Relaxed structures: Cmcm InVO4(010) on I-42d CdSnP2(101)

2 cells of InVO4(010) on 2 of CdSnP2(101), with [100] along [010]; the film is strained by +2.8% and −1.9% in the plane and +0.1% along its normal. The learned potential PET-MAD placed the film on the substrate, for up to three pairs of terminations. DFT then relaxed up to 6 Å on each side of the interface, with the rest of the substrate held and the rest of the film rigid, and the same atoms of each slab alone.

The interface (20 Cd, 20 In, 80 O, 40 P, 20 Sn and 20 V atoms), relaxed in r2SCAN+rVV10:
200
Lattice="5.9115 0 0 0 12.987 0 0 0 60.48" pbc="T T F"
P 2.355 7.151 6.664
Cd 2.759 9.719 7.433
P 1.536 12.006 7.474
Cd 5.034 3.222 7.577
P 3.956 5.86 7.594
Sn 3.137 1.017 8.103
Sn 0.231 7.298 8.271
P 1.375 2.85 8.883
P 4.79 9.378 8.902
Sn 0.167 11.456 9.534
Sn 2.785 4.839 9.685
P 4.396 0.248 10.21
P 1.484 6.83 10.381
Cd 5.879 2.18 10.95
Cd 3.107 8.804 10.852
P 4.369 4.184 11.554
P 1.477 10.684 11.576
Cd 0 6.143 12.242
Cd 2.956 12.637 12.242
P 1.478 1.631 12.942
P 4.434 8.124 12.942
Sn 2.956 3.569 13.558
Sn 0 10.063 13.558
P 1.524 5.529 14.216
P 4.48 12.022 14.216
Sn 0 0.995 14.874
Sn 2.956 7.489 14.874
P 4.434 2.934 15.491
P 1.478 9.427 15.491
Cd 0 4.915 16.19
Cd 2.956 11.408 16.19
P 1.431 0.381 16.848
P 4.387 6.874 16.848
Cd 2.956 2.341 17.506
Cd 0 8.834 17.506
P 1.478 4.321 18.205
P 4.434 10.815 18.205
Sn 2.956 6.26 18.822
Sn 0 12.753 18.822
P 4.48 1.726 19.48
P 1.524 8.22 19.48
Sn 0 3.686 20.138
Sn 2.956 10.179 20.138
P 4.434 5.625 20.754
P 1.478 12.118 20.754
Cd 2.956 1.112 21.453
Cd 0 7.605 21.453
P 1.431 3.072 22.111
P 4.387 9.565 22.111
Cd 2.956 5.031 22.769
Cd 0 11.525 22.769
P 4.434 0.519 23.469
P 1.478 7.012 23.469
Sn 0 2.457 24.085
Sn 2.956 8.951 24.085
P 4.48 4.417 24.743
P 1.524 10.911 24.743
Sn 0 6.377 25.401
Sn 2.956 12.87 25.401
P 1.478 1.822 26.018
P 4.434 8.315 26.018
Cd 2.956 3.803 26.717
Cd 0 10.296 26.717
P 1.42 5.736 27.408
P 4.397 12.247 27.373
Cd 5.89 1.234 28.004
Cd 2.934 7.703 28
P 4.42 3.219 28.721
P 1.522 9.728 28.698
Sn 5.905 5.127 29.415
Sn 3 11.648 29.391
P 1.493 0.583 29.946
P 4.531 7.164 29.942
Sn 5.856 9.209 30.549
Sn 2.95 2.506 30.645
P 1.768 4.741 31.322
P 4.213 10.868 31.448
Cd 5.762 12.915 31.791
Cd 3.122 7.008 32.061
O 1.053 8.697 32.262
P 4.607 2.098 32.383
O 1.035 4.374 32.703
O 1.088 11.34 32.999
O 1.231 1.558 33.474
V 1.068 9.844 33.608
V 1.023 3.081 33.984
In 4.006 7.897 34.512
O 5.454 9.658 34.508
O 2.53 9.663 34.566
In 3.869 1.443 34.688
O 2.568 3.31 34.814
O 5.54 3.201 35.005
O 5.487 6.247 34.992
O 5.39 12.741 35.008
O 2.537 6.209 35.106
In 4.002 11.141 35.07
O 2.578 12.716 35.073
In 4.054 4.728 35.243
V 1.008 12.72 35.949
V 1.038 6.236 36.021
O 3.99 8.236 36.74
O 3.939 1.718 36.83
O 1.007 1.068 36.927
O 1.024 7.611 36.949
O 0.989 11.372 36.915
O 0.99 4.882 36.981
O 3.971 10.873 37.15
O 3.965 4.428 37.286
V 3.967 9.396 37.921
V 3.962 2.913 37.975
O 2.446 2.853 38.881
O 5.481 2.852 38.881
O 2.446 9.346 38.881
O 5.481 9.345 38.881
In 1.009 1.23 39.06
In 1.008 4.475 39.056
In 1.009 7.723 39.06
In 1.008 10.969 39.056
O 2.445 6.099 39.236
O 5.482 6.099 39.236
O 2.445 12.593 39.236
O 5.482 12.592 39.236
V 3.964 6.099 40.175
V 3.964 12.592 40.175
O 3.965 0.922 41.173
O 1.007 1.531 41.173
O 1.009 4.169 41.169
O 3.963 4.78 41.17
O 3.965 7.415 41.173
O 1.007 8.025 41.173
O 1.009 10.663 41.169
O 3.963 11.273 41.17
V 1.008 2.852 42.167
V 1.008 9.345 42.167
O 2.526 2.852 43.107
O 5.402 2.853 43.107
O 2.526 9.345 43.107
O 5.402 9.346 43.107
In 3.964 1.23 43.286
In 3.963 4.475 43.282
In 3.964 7.723 43.286
In 3.963 10.969 43.282
O 2.526 6.099 43.462
O 5.401 6.099 43.462
O 2.526 12.592 43.462
O 5.401 12.593 43.462
V 1.008 6.099 44.401
V 1.008 12.592 44.401
O 1.009 0.922 45.399
O 3.963 1.531 45.4
O 3.965 4.169 45.395
O 1.008 4.78 45.396
O 1.009 7.415 45.399
O 3.963 8.025 45.4
O 3.965 10.663 45.395
O 1.008 11.273 45.396
V 3.964 2.852 46.393
V 3.964 9.345 46.393
O 2.446 2.853 47.334
O 5.481 2.852 47.334
O 2.446 9.346 47.334
O 5.481 9.345 47.334
In 1.009 1.23 47.512
In 1.008 4.475 47.509
In 1.009 7.723 47.512
In 1.008 10.969 47.509
O 2.445 6.099 47.689
O 5.482 6.099 47.688
O 2.445 12.593 47.689
O 5.482 12.592 47.688
V 3.964 6.1 48.591
V 3.964 12.594 48.591
O 3.965 0.988 49.502
O 3.965 4.719 49.502
O 3.965 7.481 49.502
O 3.965 11.213 49.502
O 1.006 1.531 49.677
O 1.005 4.177 49.676
O 1.006 8.024 49.677
O 1.005 10.67 49.676
V 1.003 2.854 50.671
V 1.003 9.347 50.671
In 3.957 1.197 51.612
O 2.575 2.853 51.582
O 5.343 2.852 51.58
In 3.959 4.511 51.612
In 3.957 7.691 51.612
O 2.575 9.347 51.582
O 5.343 9.345 51.58
In 3.959 11.005 51.612
O 2.61 6.101 51.906
O 5.304 6.102 51.916
O 2.61 12.594 51.906
O 5.304 12.595 51.916
V 1.004 6.093 52.886
V 1.004 12.586 52.886
O 1.008 0.917 53.807
O 1.006 4.749 53.77
O 1.008 7.411 53.807
O 1.006 11.243 53.77

The strained slab of Cmcm InVO4(010) alone (20 In, 80 O and 20 V atoms), relaxed in r2SCAN+rVV10:
120
Lattice="5.9115 0 0 0 12.987 0 0 0 34.56" pbc="T T F"
O 1.019 4.114 6.819
O 1.017 10.61 6.821
O 1.019 1.438 6.903
O 1.017 7.934 6.901
V 1.021 2.805 7.749
V 1.02 9.3 7.749
O 2.629 2.826 8.72
O 5.325 2.826 8.722
O 2.63 9.319 8.718
O 5.326 9.319 8.724
In 3.977 1.234 8.97
In 3.977 4.415 8.974
O 2.591 6.07 9.005
O 5.364 6.07 9.006
In 3.978 7.728 8.97
In 3.978 10.908 8.974
O 2.591 12.563 9.005
O 5.364 12.563 9.006
V 1.022 6.074 9.908
V 1.022 12.567 9.908
O 1.022 0.903 10.905
O 1.022 4.75 10.904
O 1.022 7.397 10.905
O 1.022 11.244 10.904
O 3.977 1.44 11.08
O 3.977 4.208 11.083
O 3.976 7.933 11.08
O 3.977 10.702 11.083
V 3.977 2.823 11.986
V 3.977 9.317 11.986
O 2.46 2.824 12.889
O 5.495 2.823 12.89
O 2.46 9.317 12.889
O 5.495 9.316 12.89
In 1.022 1.201 13.068
In 1.021 4.446 13.065
In 1.022 7.694 13.068
In 1.021 10.94 13.065
O 2.459 6.07 13.245
O 5.495 6.07 13.244
O 2.459 12.564 13.245
O 5.495 12.563 13.244
V 3.978 6.07 14.184
V 3.978 12.563 14.184
O 3.978 0.893 15.181
O 1.02 1.502 15.182
O 1.023 4.14 15.178
O 3.977 4.751 15.178
O 3.978 7.386 15.181
O 1.02 7.996 15.182
O 1.023 10.634 15.178
O 3.977 11.244 15.178
V 1.022 2.823 16.175
V 1.022 9.316 16.175
O 2.539 2.823 17.116
O 5.416 2.824 17.116
O 2.539 9.316 17.116
O 5.416 9.317 17.116
In 3.978 1.201 17.294
In 3.977 4.446 17.291
In 3.978 7.694 17.294
In 3.977 10.94 17.291
O 2.54 6.07 17.47
O 5.415 6.07 17.471
O 2.54 12.563 17.47
O 5.415 12.564 17.471
V 1.022 6.07 18.41
V 1.022 12.563 18.41
O 1.023 0.893 19.408
O 3.976 1.502 19.408
O 3.978 4.14 19.404
O 1.021 4.751 19.404
O 1.023 7.386 19.408
O 3.976 7.996 19.408
O 3.978 10.634 19.404
O 1.021 11.244 19.404
V 3.977 2.823 20.401
V 3.977 9.316 20.401
O 2.46 2.824 21.342
O 5.495 2.823 21.342
O 2.46 9.317 21.342
O 5.495 9.316 21.342
In 1.022 1.201 21.521
In 1.021 4.446 21.517
In 1.022 7.694 21.521
In 1.021 10.94 21.517
O 2.459 6.07 21.697
O 5.495 6.07 21.696
O 2.459 12.564 21.697
O 5.495 12.563 21.696
V 3.978 6.071 22.599
V 3.978 12.565 22.599
O 3.978 0.959 23.51
O 3.978 4.69 23.51
O 3.978 7.452 23.51
O 3.978 11.184 23.51
O 1.02 1.502 23.685
O 1.018 4.148 23.684
O 1.02 7.995 23.685
O 1.018 10.641 23.684
V 1.017 2.825 24.679
V 1.017 9.318 24.679
In 3.97 1.168 25.62
O 2.588 2.824 25.59
O 5.356 2.823 25.588
In 3.973 4.482 25.62
In 3.97 7.662 25.62
O 2.588 9.318 25.59
O 5.356 9.316 25.588
In 3.973 10.976 25.62
O 2.624 6.072 25.914
O 5.318 6.073 25.924
O 2.624 12.565 25.914
O 5.318 12.566 25.924
V 1.018 6.064 26.895
V 1.018 12.557 26.895
O 1.022 0.888 27.816
O 1.019 4.72 27.778
O 1.022 7.382 27.816
O 1.019 11.214 27.778

The interface (20 Cd, 20 In, 80 O, 40 P, 20 Sn and 20 V atoms), relaxed in r2SCAN+rVV10:
200
Lattice="5.9115 0 0 0 12.987 0 0 0 61.44" pbc="T T F"
P 1.097 8.113 6.775
Cd 2.901 6.565 7.231
Cd 2.492 9.853 8.018
P 1.277 12.086 8.206
P 4.625 5.204 8.312
Sn 0.013 7.31 8.899
P 1.445 2.951 9.32
Sn 2.622 0.808 9.393
P 4.441 9.287 9.569
Sn 2.991 4.752 10.215
Sn 5.848 11.264 10.197
P 4.498 0.296 10.902
P 1.492 6.703 10.864
Cd 0.086 2.338 11.477
Cd 2.928 8.699 11.568
P 4.399 4.187 12.215
P 1.413 10.689 12.179
Cd 0 6.143 12.855
Cd 2.956 12.637 12.855
P 1.478 1.631 13.555
P 4.434 8.124 13.555
Sn 2.956 3.569 14.171
Sn 0 10.063 14.171
P 1.524 5.529 14.829
P 4.48 12.022 14.829
Sn 0 0.995 15.487
Sn 2.956 7.489 15.487
P 4.434 2.934 16.104
P 1.478 9.427 16.104
Cd 0 4.915 16.803
Cd 2.956 11.408 16.803
P 1.431 0.381 17.461
P 4.387 6.874 17.461
Cd 2.956 2.341 18.119
Cd 0 8.834 18.119
P 1.478 4.321 18.818
P 4.434 10.815 18.818
Sn 2.956 6.26 19.435
Sn 0 12.753 19.435
P 4.48 1.726 20.093
P 1.524 8.22 20.093
Sn 0 3.686 20.751
Sn 2.956 10.179 20.751
P 4.434 5.625 21.367
P 1.478 12.118 21.367
Cd 2.956 1.112 22.067
Cd 0 7.605 22.067
P 1.431 3.072 22.724
P 4.387 9.565 22.724
Cd 2.956 5.031 23.383
Cd 0 11.525 23.383
P 4.434 0.519 24.082
P 1.478 7.012 24.082
Sn 0 2.457 24.698
Sn 2.956 8.951 24.698
P 4.48 4.417 25.356
P 1.524 10.911 25.356
Sn 0 6.377 26.014
Sn 2.956 12.87 26.014
P 1.478 1.822 26.631
P 4.434 8.315 26.631
Cd 2.956 3.803 27.33
Cd 0 10.296 27.33
P 1.469 5.82 27.924
P 4.319 12.173 28.072
Cd 5.901 1.12 28.563
Cd 3.042 7.698 28.772
P 4.532 3.166 29.229
P 1.45 9.666 29.422
Sn 5.886 5.233 29.843
Sn 2.909 11.576 30.142
P 1.488 0.621 30.572
P 4.354 6.968 30.89
Sn 2.871 2.695 31.053
Sn 5.736 9.016 31.23
P 1.838 4.894 31.486
P 4.251 10.823 32.245
Cd 5.596 0.014 32.272
Cd 0.143 3.818 32.892
P 4.241 2.15 33.083
O 0.788 8.578 33.09
O 0.71 5.996 33.938
O 1.106 12.816 33.999
O 1.204 2.566 34.427
V 0.889 7.517 34.399
V 1.043 1.059 35.091
O 2.525 7.631 35.219
O 5.285 7.697 35.397
In 3.832 2.702 35.545
In 3.883 9.268 35.49
O 5.301 4.439 35.806
O 2.517 4.486 35.844
In 3.921 6.056 35.807
O 5.358 10.823 35.767
O 2.507 10.851 35.796
O 5.354 1.008 35.868
O 2.548 0.949 36.019
In 3.975 12.434 35.992
V 0.947 4.448 36.717
V 0.97 10.835 36.732
O 3.933 2.511 37.736
O 0.963 3.118 37.706
O 0.929 5.792 37.7
O 3.897 9 37.669
O 0.969 9.491 37.693
O 0.949 12.159 37.719
O 3.903 6.31 37.887
O 3.95 12.683 38.07
V 3.913 7.736 38.737
V 3.918 1.216 38.759
O 2.398 1.26 39.669
O 5.433 1.259 39.669
O 2.398 7.753 39.669
O 5.433 7.752 39.669
In 0.959 2.883 39.844
In 0.96 6.13 39.847
In 0.959 9.376 39.844
In 0.96 12.624 39.847
O 2.397 4.506 40.024
O 5.433 4.506 40.023
O 2.397 11 40.024
O 5.433 11 40.023
V 3.915 4.506 40.963
V 3.915 11 40.963
O 0.96 2.576 41.957
O 3.915 3.187 41.957
O 3.916 5.822 41.961
O 0.958 6.432 41.961
O 0.96 9.07 41.957
O 3.915 9.68 41.957
O 3.916 12.316 41.961
O 0.958 12.926 41.961
V 0.959 1.259 42.954
V 0.959 7.753 42.954
O 2.477 1.259 43.895
O 5.353 1.26 43.895
O 2.477 7.752 43.895
O 5.353 7.753 43.895
In 3.914 2.883 44.07
In 3.916 6.13 44.074
In 3.914 9.376 44.07
In 3.916 12.624 44.074
O 2.477 4.506 44.249
O 5.352 4.506 44.25
O 2.477 11 44.249
O 5.352 11 44.25
V 0.959 4.506 45.189
V 0.959 11 45.189
O 3.916 2.576 46.183
O 0.959 3.187 46.183
O 0.96 5.822 46.187
O 3.914 6.432 46.187
O 3.916 9.07 46.183
O 0.959 9.68 46.183
O 0.96 12.316 46.187
O 3.914 12.926 46.187
V 3.915 1.259 47.18
V 3.915 7.753 47.18
O 2.398 1.26 48.121
O 5.433 1.259 48.121
O 2.398 7.753 48.121
O 5.433 7.752 48.121
In 0.959 2.883 48.296
In 0.96 6.13 48.3
In 0.959 9.376 48.296
In 0.96 12.624 48.3
O 2.397 4.506 48.476
O 5.433 4.506 48.475
O 2.397 11 48.476
O 5.433 11 48.475
V 3.915 4.508 49.378
V 3.915 11.001 49.378
O 3.916 3.127 50.289
O 3.916 5.888 50.289
O 3.916 9.62 50.289
O 3.916 12.382 50.289
O 0.956 2.584 50.464
O 0.957 6.431 50.464
O 0.956 9.078 50.464
O 0.957 12.925 50.464
V 0.955 1.261 51.458
V 0.955 7.754 51.458
O 2.526 1.261 52.369
O 5.294 1.259 52.367
In 3.91 2.918 52.399
In 3.908 6.098 52.399
O 2.526 7.754 52.369
O 5.294 7.753 52.367
In 3.91 9.412 52.399
In 3.908 12.591 52.399
O 2.562 4.508 52.694
O 5.255 4.509 52.703
O 2.562 11.001 52.694
O 5.255 11.002 52.703
V 0.956 4.5 53.674
V 0.956 10.994 53.674
O 0.957 3.157 54.557
O 0.959 5.818 54.594
O 0.957 9.65 54.557
O 0.959 12.312 54.594
